Relaxed structures: Fr2MnI2Cl4

Biaxial strain was applied to Fr2MnI2Cl4 in the (001) plane. Positive strain is tensile. Indices refer to the conventional cell of the ordered crystal (I4/mmm). The atoms and the rest of the lattice relaxed, so that the only stress is the imposed one.

Fr2MnI2Cl4 (I4/mmm), spin-polarized, relaxed in r2SCAN:
{"group": "I4/mmm", "cell": {"a": 8.099, "c": 9.555}, "sites": [["Cl", "8h", 0.1991, 0.1991, 0], ["Fr", "4d", 0, 0.5, 0.25], ["I", "4e", 0, 0, 0.2896], ["Mn", "2a", 0, 0, 0]]}

Fr2MnI2Cl4 (I4/mmm), spin-polarized, relaxed in r2SCAN+rVV10:
{"group": "I4/mmm", "cell": {"a": 8.076, "c": 9.088}, "sites": [["Cl", "8h", 0.1984, 0.1984, 0], ["Fr", "4d", 0, 0.5, 0.25], ["I", "4e", 0, 0, 0.3244], ["Mn", "2a", 0, 0, 0]]}

Fr2MnI2Cl4 (I4/mmm), spin-polarized, relaxed in HSEsol (doubtful: the cells may differ in a second way, such as a distortion that only some of them made, so their differences needn't come from the stated change):
{"group": "I4/mmm", "cell": {"a": 7.938, "c": 9.533}, "sites": [["Cl", "8h", 0.201, 0.201, 0], ["Fr", "4d", 0, 0.5, 0.25], ["I", "4e", 0, 0, 0.2861], ["Mn", "2a", 0, 0, 0]]}

Fr2MnI2Cl4 (I4/mmm), spin-polarized, relaxed in HSE06 (doubtful: the cells may differ in a second way, such as a distortion that only some of them made, so their differences needn't come from the stated change):
{"group": "I4/mmm", "cell": {"a": 8.095, "c": 10.186}, "sites": [["Cl", "8h", 0.1989, 0.1989, 0], ["Fr", "4d", 0, 0.5, 0.25], ["I", "4e", 0, 0, 0.2713], ["Mn", "2a", 0, 0, 0]]}

Fr2MnI2Cl4 (I4/mmm), -1% biaxial strain in the (001) plane, spin-polarized, relaxed in r2SCAN:
{"group": "I4/mmm", "cell": {"a": 8.046, "c": 9.644}, "sites": [["Cl", "8h", 0.2003, 0.2003, 0], ["Fr", "4d", 0, 0.5, 0.25], ["I", "4e", 0, 0, 0.2866], ["Mn", "2a", 0, 0, 0]]}

Fr2MnI2Cl4 (I4/mmm), -1% biaxial strain in the (001) plane, spin-polarized, relaxed in PBEsol:
{"group": "I4/mmm", "cell": {"a": 7.855, "c": 9.393}, "sites": [["Cl", "8h", 0.2029, 0.2029, 0], ["Fr", "4d", 0, 0.5, 0.25], ["I", "4e", 0, 0, 0.2885], ["Mn", "2a", 0, 0, 0]]}

Fr2MnI2Cl4 (I4/mmm), -1% biaxial strain in the (001) plane, spin-polarized, relaxed in r2SCAN+rVV10:
{"group": "I4/mmm", "cell": {"a": 7.996, "c": 9.122}, "sites": [["Cl", "8h", 0.2, 0.2, 0], ["Fr", "4d", 0, 0.5, 0.25], ["I", "4e", 0, 0, 0.324], ["Mn", "2a", 0, 0, 0]]}

Fr2MnI2Cl4 (I4/mmm), -1% biaxial strain in the (001) plane, spin-polarized, relaxed in HSEsol:
{"group": "I4/mmm", "cell": {"a": 8.001, "c": 9.42}, "sites": [["Cl", "8h", 0.1995, 0.1995, 0], ["Fr", "4d", 0, 0.5, 0.25], ["I", "4e", 0, 0, 0.2898], ["Mn", "2a", 0, 0, 0]]}

Fr2MnI2Cl4 (I4/mmm), -1% biaxial strain in the (001) plane, spin-polarized, relaxed in HSE06:
{"group": "I4/mmm", "cell": {"a": 8.238, "c": 9.959}, "sites": [["Cl", "8h", 0.1957, 0.1957, 0], ["Fr", "4d", 0, 0.5, 0.25], ["I", "4e", 0, 0, 0.2779], ["Mn", "2a", 0, 0, 0]]}

Fr2MnI2Cl4 (I4/mmm), -0.5% biaxial strain in the (001) plane, spin-polarized, relaxed in r2SCAN:
{"group": "I4/mmm", "cell": {"a": 8.087, "c": 9.573}, "sites": [["Cl", "8h", 0.1994, 0.1994, 0], ["Fr", "4d", 0, 0.5, 0.25], ["I", "4e", 0, 0, 0.289], ["Mn", "2a", 0, 0, 0]]}

Fr2MnI2Cl4 (I4/mmm), -0.5% biaxial strain in the (001) plane, spin-polarized, relaxed in PBEsol:
{"group": "I4/mmm", "cell": {"a": 7.894, "c": 9.313}, "sites": [["Cl", "8h", 0.2019, 0.2019, 0], ["Fr", "4d", 0, 0.5, 0.25], ["I", "4e", 0, 0, 0.2913], ["Mn", "2a", 0, 0, 0]]}

Fr2MnI2Cl4 (I4/mmm), -0.5% biaxial strain in the (001) plane, spin-polarized, relaxed in r2SCAN+rVV10:
{"group": "I4/mmm", "cell": {"a": 8.037, "c": 9.104}, "sites": [["Cl", "8h", 0.1992, 0.1992, 0], ["Fr", "4d", 0, 0.5, 0.25], ["I", "4e", 0, 0, 0.3242], ["Mn", "2a", 0, 0, 0]]}

Fr2MnI2Cl4 (I4/mmm), -0.5% biaxial strain in the (001) plane, spin-polarized, relaxed in HSEsol:
{"group": "I4/mmm", "cell": {"a": 8.042, "c": 9.119}, "sites": [["Cl", "8h", 0.1971, 0.1971, 0], ["Fr", "4d", 0, 0.5, 0.25], ["I", "4e", 0, 0, 0.3292], ["Mn", "2a", 0, 0, 0]]}

Fr2MnI2Cl4 (I4/mmm), -0.5% biaxial strain in the (001) plane, spin-polarized, relaxed in HSE06:
{"group": "I4/mmm", "cell": {"a": 8.28, "c": 9.896}, "sites": [["Cl", "8h", 0.1947, 0.1947, 0], ["Fr", "4d", 0, 0.5, 0.25], ["I", "4e", 0, 0, 0.2798], ["Mn", "2a", 0, 0, 0]]}

Fr2MnI2Cl4 (I4/mmm), +0.5% biaxial strain in the (001) plane, spin-polarized, relaxed in r2SCAN:
{"group": "I4/mmm", "cell": {"a": 8.168, "c": 9.439}, "sites": [["Cl", "8h", 0.1974, 0.1974, 0], ["Fr", "4d", 0, 0.5, 0.25], ["I", "4e", 0, 0, 0.2936], ["Mn", "2a", 0, 0, 0]]}

Fr2MnI2Cl4 (I4/mmm), +0.5% biaxial strain in the (001) plane, spin-polarized, relaxed in PBEsol:
{"group": "I4/mmm", "cell": {"a": 7.974, "c": 9.21}, "sites": [["Cl", "8h", 0.2, 0.2, 0], ["Fr", "4d", 0, 0.5, 0.25], ["I", "4e", 0, 0, 0.295], ["Mn", "2a", 0, 0, 0]]}

Fr2MnI2Cl4 (I4/mmm), +0.5% biaxial strain in the (001) plane, spin-polarized, relaxed in r2SCAN+rVV10:
{"group": "I4/mmm", "cell": {"a": 8.117, "c": 9.073}, "sites": [["Cl", "8h", 0.1975, 0.1975, 0], ["Fr", "4d", 0, 0.5, 0.25], ["I", "4e", 0, 0, 0.3244], ["Mn", "2a", 0, 0, 0]]}

Fr2MnI2Cl4 (I4/mmm), +0.5% biaxial strain in the (001) plane, spin-polarized, relaxed in HSEsol:
{"group": "I4/mmm", "cell": {"a": 8.123, "c": 9.082}, "sites": [["Cl", "8h", 0.1952, 0.1952, 0], ["Fr", "4d", 0, 0.5, 0.25], ["I", "4e", 0, 0, 0.3289], ["Mn", "2a", 0, 0, 0]]}

Fr2MnI2Cl4 (I4/mmm), +0.5% biaxial strain in the (001) plane, spin-polarized, relaxed in HSE06:
{"group": "I4/mmm", "cell": {"a": 8.363, "c": 9.361}, "sites": [["Cl", "8h", 0.1912, 0.1912, 0], ["Fr", "4d", 0, 0.5, 0.25], ["I", "4e", 0, 0, 0.3325], ["Mn", "2a", 0, 0, 0]]}

Fr2MnI2Cl4 (I4/mmm), +1% biaxial strain in the (001) plane, spin-polarized, relaxed in r2SCAN:
{"group": "I4/mmm", "cell": {"a": 8.209, "c": 9.221}, "sites": [["Cl", "8h", 0.1952, 0.1952, 0], ["Fr", "4d", 0, 0.5, 0.25], ["I", "4e", 0, 0, 0.3261], ["Mn", "2a", 0, 0, 0]]}

Fr2MnI2Cl4 (I4/mmm), +1% biaxial strain in the (001) plane, spin-polarized, relaxed in PBEsol:
{"group": "I4/mmm", "cell": {"a": 8.013, "c": 9.143}, "sites": [["Cl", "8h", 0.199, 0.199, 0], ["Fr", "4d", 0, 0.5, 0.25], ["I", "4e", 0, 0, 0.2974], ["Mn", "2a", 0, 0, 0]]}

Fr2MnI2Cl4 (I4/mmm), +1% biaxial strain in the (001) plane, spin-polarized, relaxed in r2SCAN+rVV10:
{"group": "I4/mmm", "cell": {"a": 8.158, "c": 9.054}, "sites": [["Cl", "8h", 0.1967, 0.1967, 0], ["Fr", "4d", 0, 0.5, 0.25], ["I", "4e", 0, 0, 0.3246], ["Mn", "2a", 0, 0, 0]]}

Fr2MnI2Cl4 (I4/mmm), +1% biaxial strain in the (001) plane, spin-polarized, relaxed in HSEsol:
{"group": "I4/mmm", "cell": {"a": 8.163, "c": 9.08}, "sites": [["Cl", "8h", 0.1945, 0.1945, 0], ["Fr", "4d", 0, 0.5, 0.25], ["I", "4e", 0, 0, 0.3293], ["Mn", "2a", 0, 0, 0]]}

Fr2MnI2Cl4 (I4/mmm), +1% biaxial strain in the (001) plane, spin-polarized, relaxed in HSE06:
{"group": "I4/mmm", "cell": {"a": 8.404, "c": 9.355}, "sites": [["Cl", "8h", 0.1903, 0.1903, 0], ["Fr", "4d", 0, 0.5, 0.25], ["I", "4e", 0, 0, 0.3325], ["Mn", "2a", 0, 0, 0]]}

Fr2MnI2Cl4 (I4/mmm), +1% biaxial strain in the (001) plane, other dimensions held, spin-polarized, relaxed in r2SCAN:
{"group": "I4/mmm", "cell": {"a": 8.209, "c": 9.412}, "sites": [["Cl", "8h", 0.1965, 0.1965, 0], ["Fr", "4d", 0, 0.5, 0.25], ["I", "4e", 0, 0, 0.2947], ["Mn", "2a", 0, 0, 0]]}

Fr2MnI2Cl4 (I4/mmm), +1% biaxial strain in the (001) plane, other dimensions held, spin-polarized, relaxed in PBEsol:
{"group": "I4/mmm", "cell": {"a": 8.013, "c": 9.245}, "sites": [["Cl", "8h", 0.1991, 0.1991, 0], ["Fr", "4d", 0, 0.5, 0.25], ["I", "4e", 0, 0, 0.294], ["Mn", "2a", 0, 0, 0]]}

Fr2MnI2Cl4 (I4/mmm), +1% biaxial strain in the (001) plane, other dimensions held, spin-polarized, relaxed in r2SCAN+rVV10:
{"group": "I4/mmm", "cell": {"a": 8.158, "c": 9.092}, "sites": [["Cl", "8h", 0.1966, 0.1966, 0], ["Fr", "4d", 0, 0.5, 0.25], ["I", "4e", 0, 0, 0.3248], ["Mn", "2a", 0, 0, 0]]}

Fr2MnI2Cl4 (I4/mmm), +1% biaxial strain in the (001) plane, other dimensions held, spin-polarized, relaxed in HSEsol:
{"group": "I4/mmm", "cell": {"a": 8.163, "c": 9.105}, "sites": [["Cl", "8h", 0.1944, 0.1944, 0], ["Fr", "4d", 0, 0.5, 0.25], ["I", "4e", 0, 0, 0.3294], ["Mn", "2a", 0, 0, 0]]}

Fr2MnI2Cl4 (I4/mmm), +1% biaxial strain in the (001) plane, other dimensions held, spin-polarized, relaxed in HSE06:
{"group": "I4/mmm", "cell": {"a": 8.404, "c": 9.384}, "sites": [["Cl", "8h", 0.1903, 0.1903, 0], ["Fr", "4d", 0, 0.5, 0.25], ["I", "4e", 0, 0, 0.3329], ["Mn", "2a", 0, 0, 0]]}
